Relaxed structures from a DFT study of gaseous C2H6; name: ethane

They can include metastable forms and fragments. An ion may have rearranged or come apart. Learned potentials proposed many of the starting structures.

The cation of the molecule with SMILES CC (2 C and 6 H atoms, charge +1, doublet), relaxed in ωB97X-D3(BJ):
8
pbc="F F F"
C -0.645 0.455 -0.117
C 0.646 -0.454 0.116
H -1.454 0.29 0.589
H -0.438 1.491 -0.369
H -0.76 -0.189 -1.046
H 0.754 0.183 1.051
H 1.46 -0.283 -0.582
H 0.438 -1.492 0.358
